Relaxed structures: P63mc ZnS(10-10) [4H polytype] on Pnnm Bi2O2S(110)

1 cell of ZnS(10-10) on 1 of Bi2O2S(110), with [1-210] along [001]; the film is strained by +1.1% and +0.9% in the plane and −0.7% along its normal. The learned potential PET-MAD placed the film on the substrate, for up to three pairs of terminations. DFT then relaxed up to 6 Å on each side of the interface, with the rest of the substrate held and the rest of the film rigid, and the same atoms of each slab alone.

The interface (24 Bi, 24 O, 36 S and 24 Zn atoms), relaxed in r2SCAN+rVV10:
108
Lattice="3.8356 0 0 0 12.5341 0 0 0 56" pbc="T T F"
Bi 3.686 1.405 7.377
O 1.915 2.753 7.454
Bi 1.888 7.724 7.666
O 3.83 8.953 7.857
S 1.978 12.228 8.593
S 0.011 5.869 8.715
O 3.829 2.366 9.301
Bi 1.893 3.642 9.415
O 1.914 8.573 9.649
Bi 3.821 9.74 9.927
Bi 3.815 0.638 10.863
O 1.919 1.939 11.192
Bi 1.913 6.81 11.317
O 3.833 8.129 11.536
S 0 4.781 12.289
S 1.918 11.048 12.289
O 0 1.408 12.994
Bi 1.918 2.656 13.303
O 1.918 7.537 13.419
Bi 0 8.729 13.902
Bi 0 12.172 14.358
O 1.918 0.83 14.841
Bi 1.918 5.71 14.956
O 0 6.959 15.266
S 0 3.586 15.971
S 1.918 9.853 15.971
O 0 0.213 16.675
Bi 1.918 1.461 16.985
O 1.918 6.342 17.1
Bi 0 7.534 17.583
Bi 0 10.976 18.04
O 1.918 12.168 18.522
Bi 1.918 4.515 18.638
O 0 5.763 18.947
S 0 2.39 19.652
S 1.918 8.658 19.652
O 0 11.552 20.357
Bi 1.918 0.266 20.666
O 1.918 5.146 20.782
Bi 0 6.338 21.264
Bi 0 9.781 21.721
O 1.918 10.973 22.203
Bi 1.918 3.32 22.319
O 0 4.568 22.629
S 3.835 1.204 23.195
S 1.917 7.309 23.414
O 3.834 10.352 24.089
Bi 1.917 11.669 24.317
O 1.916 4.079 24.411
Bi 3.834 5.255 24.745
Bi 3.834 8.812 25.69
O 1.915 9.906 25.953
Bi 1.919 2.107 26.093
O 3.834 3.527 26.313
S 3.834 0.129 26.712
S 1.913 5.999 27.736
O 3.832 9.615 27.728
O 1.917 2.745 28.129
Bi 1.915 10.764 28.056
Bi 0.004 3.992 28.379
Zn 1.906 6.86 29.857
S 1.905 9.102 30.282
S 3.819 12.252 30.944
S 3.823 6.093 31.117
Zn 3.822 9.961 31.247
Zn 3.816 3.908 31.632
Zn 1.901 0.325 32.046
S 1.899 2.815 32.165
Zn 3.819 6.865 33.339
S 3.82 9.164 33.436
Zn 1.899 3.636 34.407
S 1.902 5.976 34.369
Zn 1.902 9.98 34.433
S 1.901 12.301 34.36
Zn 3.819 0.507 35.47
S 3.817 2.848 35.459
Zn 1.902 6.77 36.573
S 1.901 9.113 36.583
Zn 3.817 3.633 37.649
S 3.82 5.977 37.648
Zn 3.818 9.9 37.656
S 3.82 12.244 37.66
Zn 1.902 0.507 38.734
S 1.9 2.848 38.723
Zn 3.819 6.77 39.837
S 3.819 9.113 39.847
Zn 1.9 3.633 40.912
S 1.902 5.977 40.911
Zn 1.901 9.9 40.92
S 1.902 12.244 40.924
Zn 3.819 0.507 41.997
S 3.817 2.848 41.986
Zn 1.902 6.77 43.1
S 1.901 9.113 43.11
Zn 3.819 9.916 44.133
Zn 3.818 3.658 44.18
S 3.819 5.997 44.159
S 3.819 12.257 44.202
Zn 1.901 0.63 45.182
S 1.9 2.924 45.297
Zn 3.819 6.539 46.443
S 3.819 9.082 46.352
Zn 1.9 10.112 46.894
S 1.899 12.298 47.465
Zn 1.901 3.817 47.605
S 1.901 6.103 47.557
Zn 3.817 0.939 47.983
S 3.819 2.994 48.638

The strained slab of P63mc ZnS(10-10) [4H polytype] alone (24 S and 24 Zn atoms), relaxed in r2SCAN+rVV10:
48
Lattice="3.8356 0 0 0 12.5341 0 0 0 32" pbc="T T F"
S 1.897 9.259 6.645
Zn 1.895 7.204 7.303
Zn 3.815 10.08 7.679
S 3.814 12.365 7.734
S 3.813 6.03 7.823
Zn 3.812 3.843 8.395
Zn 1.897 0.268 8.845
S 1.895 2.813 8.937
S 3.814 9.189 9.99
Zn 3.814 6.896 10.103
S 1.897 5.989 11.087
Zn 1.897 9.923 11.103
S 1.897 12.262 11.131
Zn 1.896 3.649 11.15
Zn 3.815 0.503 12.187
S 3.813 2.845 12.176
Zn 1.898 6.767 13.29
S 1.897 9.109 13.3
Zn 3.813 3.629 14.366
S 3.816 5.973 14.365
Zn 3.814 9.896 14.373
S 3.816 12.241 14.377
S 1.896 2.845 15.44
Zn 1.898 0.503 15.45
Zn 3.815 6.767 16.554
S 3.815 9.109 16.564
Zn 1.896 3.629 17.629
S 1.898 5.973 17.628
Zn 1.897 9.896 17.637
S 1.898 12.241 17.64
Zn 3.815 0.503 18.714
S 3.813 2.845 18.703
Zn 1.898 6.767 19.817
S 1.897 9.109 19.827
Zn 3.814 3.654 20.897
S 3.815 5.993 20.876
Zn 3.815 9.912 20.85
S 3.815 12.253 20.919
Zn 1.897 0.627 21.899
S 1.896 2.92 22.014
S 3.815 9.079 23.069
Zn 3.815 6.535 23.16
Zn 1.896 10.108 23.61
S 1.895 12.294 24.182
Zn 1.897 3.813 24.322
S 1.897 6.099 24.274
Zn 3.813 0.935 24.7
S 3.815 2.99 25.355
